Relaxed surfaces of TlKAl2As4S10 (P1)

Miller indices refer to the conventional cell with roughly a = 12.7 Å, b = 6.4 Å, c = 6.2 Å, alpha = 107.6°, beta = 90.9°, gamma = 104.6°. A slab's termination, or an adsorbate's site, needn't be the most stable one. Unless it was free, the lattice is the bulk crystal's, which may come from another functional.

A (2-32) slab (12 Al, 24 As, 6 K, 60 S and 6 Tl atoms), relaxed in r2SCAN with the first 48 atoms held:
108
Lattice="14.1988 0 0 -4.6387 16.5876 0 0 0 29.1741" pbc="T T F"
As 12.17 3.203 11.786
As 9.84 11.496 11.774
S 6.287 4.59 11.995
S 11.692 5.426 12.041
Tl 3.389 6.378 11.955
As 6.785 8.189 12.045
S 3.968 12.881 12.002
S 9.381 13.727 12.011
K 1.063 14.626 11.967
As 4.469 16.489 12.066
S 0.247 0.093 13.439
S -2.08 8.385 13.433
S 5.922 1.122 13.509
S 3.617 9.431 13.535
Al 12.2 0.377 13.695
As 3.66 1.239 13.739
S 0.503 6.073 13.687
Al 9.872 8.672 13.684
S -1.819 14.369 13.674
As 1.352 9.534 13.75
K 9.082 4.369 13.932
Tl 6.77 12.709 13.92
S 11.987 2.625 13.967
S 3.201 3.47 13.975
As -1.711 6.233 14.03
S 9.668 10.921 13.96
S 0.874 11.757 14.006
As -4.034 14.52 14.01
S 3.628 6.423 15.403
S 1.3 14.716 15.398
S 9.302 7.453 15.474
S 6.998 15.762 15.5
S 6.2 4.112 15.639
Al -0.946 15.002 15.649
Al 1.382 6.708 15.66
As 7.041 7.57 15.704
S 3.884 12.404 15.652
As 4.733 15.865 15.715
S 3.488 0.664 15.924
Tl 0.59 2.452 15.885
S 1.169 8.956 15.931
S 6.582 9.801 15.94
K -1.736 10.7 15.897
S 8.893 1.5 15.971
As 3.986 4.263 15.975
As 1.67 12.564 15.995
S 9.32 4.459 17.362
S 7.008 12.754 17.368
S -0.227 5.712 8.015
S -2.592 14.041 7.986
S 2.353 1.175 8.265
S 0.009 9.412 8.281
As -1.144 15.746 8.446
As 1.201 7.437 8.477
S 2.966 4.342 9.417
S 0.579 12.616 9.38
S 5.423 1.868 9.698
S 3.064 10.168 9.713
Al 0.741 4.91 9.91
As 6.124 5.097 9.896
S 6.135 7.283 9.946
Al -1.624 13.228 9.88
As 3.739 13.426 9.915
S 3.756 15.624 9.988
As 3.224 2.198 10.144
As 0.856 10.49 10.144
K -2.193 8.066 10.152
Tl -4.439 16.397 10.166
S 0.871 7.063 10.706
S -1.474 15.386 10.672
S -2.142 11.506 11.23
S 0.208 3.203 11.269
S 8.681 2.026 11.412
S 6.348 10.296 11.373
Al 6.435 2.265 11.676
S 8.984 8.047 11.676
Al 4.103 10.553 11.681
S 6.66 16.326 11.695
S 11.986 2.235 17.429
S 0.767 5.667 17.543
S 9.664 10.512 17.457
S -1.555 14.027 17.567
Al 7.043 4.651 17.698
As -1.529 5.61 17.723
Al 4.724 12.944 17.708
As -3.85 13.873 17.742
K 6.223 0.807 17.814
As 9.78 2.337 17.944
S 6.851 6.948 17.854
As 7.46 10.606 17.925
S 4.552 15.248 17.877
S 11.938 7.738 17.986
Tl 3.859 9.369 18.047
S 9.508 15.972 18.01
S 1.095 2.486 18.939
S -1.225 10.821 18.999
Al 13.076 2.767 19.349
S 6.479 3.511 19.41
Al 10.757 11.032 19.387
S 4.029 11.808 19.373
K 9.46 6.52 19.816
Tl 7.184 14.748 19.787
As 0.758 0.487 19.911
S 12.539 4.896 19.869
As -1.512 8.795 19.921
S 10.215 13.174 19.888
S 12.993 1.097 20.868
S 10.692 9.343 20.884

A (2-32) slab (12 Al, 24 As, 6 K, 60 S and 6 Tl atoms), relaxed in r2SCAN with the first 48 atoms held:
108
Lattice="14.1988 0 0 -4.6387 16.5876 0 0 0 29.1741" pbc="T T F"
As 12.17 3.203 11.786
As 9.84 11.496 11.774
S 6.287 4.59 11.995
S 11.692 5.426 12.041
Tl 3.389 6.378 11.955
As 6.785 8.189 12.045
S 3.968 12.881 12.002
S 9.381 13.727 12.011
K 1.063 14.626 11.967
As 4.469 16.489 12.066
S 0.247 0.093 13.439
S -2.08 8.385 13.433
S 5.922 1.122 13.509
S 3.617 9.431 13.535
Al 12.2 0.377 13.695
As 3.66 1.239 13.739
S 0.503 6.073 13.687
Al 9.872 8.672 13.684
S -1.819 14.369 13.674
As 1.352 9.534 13.75
K 9.082 4.369 13.932
Tl 6.77 12.709 13.92
S 11.987 2.625 13.967
S 3.201 3.47 13.975
As -1.711 6.233 14.03
S 9.668 10.921 13.96
S 0.874 11.757 14.006
As -4.034 14.52 14.01
S 3.628 6.423 15.403
S 1.3 14.716 15.398
S 9.302 7.453 15.474
S 6.998 15.762 15.5
S 6.2 4.112 15.639
Al -0.946 15.002 15.649
Al 1.382 6.708 15.66
As 7.041 7.57 15.704
S 3.884 12.404 15.652
As 4.733 15.865 15.715
S 3.488 0.664 15.924
Tl 0.59 2.452 15.885
S 1.169 8.956 15.931
S 6.582 9.801 15.94
K -1.736 10.7 15.897
S 8.893 1.5 15.971
As 3.986 4.263 15.975
As 1.67 12.564 15.995
S 9.32 4.459 17.362
S 7.008 12.754 17.368
S -0.251 5.709 8.023
S -2.612 14.035 7.991
S 2.355 1.165 8.259
S 0.013 9.406 8.274
As -1.148 15.735 8.438
As 1.194 7.424 8.471
S 2.945 4.331 9.415
S 0.57 12.609 9.374
S 5.419 1.872 9.697
S 3.065 10.167 9.711
Al 0.733 4.902 9.91
As 6.17 5.105 9.892
Al -1.624 13.218 9.873
As 3.771 13.431 9.91
S 6.138 7.295 9.953
S 3.753 15.63 9.994
As 3.217 2.194 10.142
K -2.194 8.056 10.14
As 0.854 10.484 10.138
Tl -4.431 16.376 10.149
S 0.872 7.059 10.702
S -1.471 15.377 10.667
S -2.145 11.503 11.232
S 0.204 3.203 11.278
S 8.68 2.028 11.414
S 6.347 10.3 11.379
Al 6.434 2.268 11.674
S 8.987 8.048 11.679
Al 4.102 10.557 11.679
S 6.662 16.326 11.697
S 11.984 2.235 17.438
S 9.661 10.51 17.466
S 0.772 5.677 17.55
S -1.55 14.028 17.57
Al 7.043 4.654 17.694
As -1.521 5.617 17.729
Al 4.726 12.951 17.702
As -3.843 13.879 17.746
K 6.221 0.805 17.794
As 9.777 2.336 17.945
S 6.847 6.951 17.856
As 7.458 10.606 17.928
S 4.55 15.25 17.88
S 11.949 7.748 17.991
Tl 3.875 9.37 17.961
S 9.523 15.983 18.014
S 1.096 2.497 18.945
S -1.226 10.83 18.998
S 4.007 11.792 19.35
Al 13.077 2.771 19.356
S 6.472 3.506 19.403
Al 10.757 11.038 19.393
K 9.469 6.541 19.803
Tl 7.203 14.779 19.777
As 0.768 0.499 19.919
S 12.54 4.902 19.875
As -1.505 8.807 19.927
S 10.217 13.181 19.892
S 13.004 1.104 20.88
S 10.699 9.352 20.894

A (21-1) slab (6 Al, 12 As, 3 K, 30 S and 3 Tl atoms), relaxed in r2SCAN with the first 22 atoms held:
54
Lattice="7.441 0 0 -3.1692 17.1201 0 0 0 26.0547" pbc="T T F"
As 5.426 2.867 11.01
As 0.133 11.414 10.999
S 3.92 1.226 11.415
S -1.391 9.793 11.413
S 0.78 7.251 12.701
S 2.919 15.8 12.696
As 4.874 6.037 12.86
As -0.422 14.584 12.862
K 1.143 2.139 13.148
Tl 3.24 10.672 13.146
Al 4.631 0.263 13.354
Al -0.681 8.836 13.354
S 3.133 4.957 13.878
S -2.175 13.494 13.854
S 4.873 7.875 14.182
S -0.432 16.429 14.179
S 5.454 1.935 14.594
As 1.559 6.433 14.642
S 0.122 10.514 14.602
As 3.707 14.98 14.631
S 0.054 4.792 15.047
S 2.183 13.359 15.045
S 1.58 5.02 8.056
S 3.693 13.595 8.103
As 1.379 2.965 9.249
S 4.554 3.842 9.192
S -0.743 12.384 9.182
As 3.511 11.504 9.261
S 6.92 1.726 9.699
Tl -0.569 6.524 9.731
S 1.62 10.266 9.685
K 1.499 15.252 9.665
Al 2.959 5.264 9.9
Al -2.339 13.789 9.903
S 3.855 7.008 11.005
S -1.426 15.54 10.998
S 1.372 4.206 11.116
S 3.528 12.725 11.143
S 3.533 10.03 16.146
S 1.439 1.477 16.154
As 5.948 1.117 16.717
K 4.801 5.72 16.738
As 0.603 9.675 16.695
Tl -0.61 14.114 16.723
Al 0.723 3.522 16.773
Al 2.832 12.076 16.767
S 6.228 3.047 17.834
S 0.875 11.615 17.813
S 4.123 0.439 17.949
S -1.231 8.974 17.93
S 2.445 3.906 18.159
S 4.543 12.418 18.187
As 2.237 1.601 18.264
As 4.316 10.123 18.27

A (1-10) slab (4 Al, 8 As, 2 K, 20 S and 2 Tl atoms), relaxed in r2SCAN with the first 12 atoms held:
36
Lattice="6.2199 0 0 2.1135 12.5103 0 0 0 27.8624" pbc="T T F"
As 3.735 9.657 11.768
Al 1.051 0.682 11.939
As 4.294 2.341 12.084
S 6.198 7.841 13.727
S 3.325 9.689 14.02
S 0.6 0.887 14.135
Tl 6.349 11.22 14.121
S 6.363 4.328 14.314
S 3.288 6.081 14.359
As 1.713 2.748 14.721
Al 1.132 6.288 14.925
As 4.377 7.948 15.072
S 6.776 11.785 7.63
S 2.813 9.311 7.854
Tl 3.733 12.41 8.43
S 1.94 5.549 8.478
As 7.14 10.065 8.753
As 3.902 4.544 8.891
S 5.072 6.494 8.855
Al 3.053 7.415 9.097
S 6.127 2.224 10.75
S 3.146 0.542 11.177
S 3.47 4.25 11.179
S 2.469 7.882 11.218
S 2.172 11.225 11.299
K 6.6 5.416 11.385
S 7.656 9.323 16.645
S 4.639 0.421 16.784
S 1.662 2.675 16.888
K 4.729 3.584 16.908
S 6.645 6.247 17.127
S 3.947 11.008 17.548
As 6.126 8.28 17.73
Al 7.973 11.346 17.81
As 3.166 0.092 18.494
S 6.748 11.266 19.654

A (11-1) slab (6 Al, 12 As, 3 K, 30 S and 3 Tl atoms), relaxed in r2SCAN with the first 25 atoms held:
54
Lattice="7.441 0 0 0.6976 14.0322 0 0 0 29.8945" pbc="T T F"
S 2.476 4.583 12.212
As 4 6.256 12.232
S 7.301 7.773 12.169
As 1.299 0.581 12.638
S 4.647 1.795 12.798
S 2.577 10.202 13.251
S 7.697 13.306 13.341
Al 3.186 3.156 13.839
Tl 7.107 4.983 14.113
S 1.299 2.014 14.391
S 4.618 12.844 14.428
As 5.426 0.502 14.462
As 3.444 8.836 14.852
S 6.786 10.053 15.007
S 3.989 4.454 15.479
S 1.692 7.526 15.528
Al 5.328 11.412 16.052
K 1.841 13.277 16.339
S 6.05 7.088 16.644
S 3.435 10.277 16.601
As 7.574 8.76 16.663
As 4.874 3.085 17.07
S 0.78 4.299 17.23
S 6.152 12.706 17.683
S 3.133 1.778 17.773
S 5.61 0.602 7.791
S 4.291 11.129 8.243
As 6.234 12.318 8.276
S 2.044 13.438 8.555
Al 7.019 0.377 9.592
Tl 3.449 1.529 9.771
S 1.327 10.221 9.774
As 2.905 11.859 9.9
S 6.331 12.855 10.462
As 7.405 6.266 10.605
S 3.259 7.516 10.569
S 5.584 5.108 10.885
S 0.289 1.933 11.047
Al 1.837 8.96 11.559
K 5.541 10.465 12.105
Al 6.83 5.747 18.34
Tl 2.856 7.202 18.737
S 4.906 4.525 18.809
As 1.655 3.126 18.909
S 2.205 11.981 19.047
S 0.092 1.489 19.059
As 6.692 11.366 19.525
S 0.38 6.734 19.968
Al 1.466 13.738 20.246
S 4.863 10.402 20.52
K 4.723 1.633 20.626
As 2.969 11.433 21.105
S 6.963 12.952 21.094
S 3.155 13.656 21.726
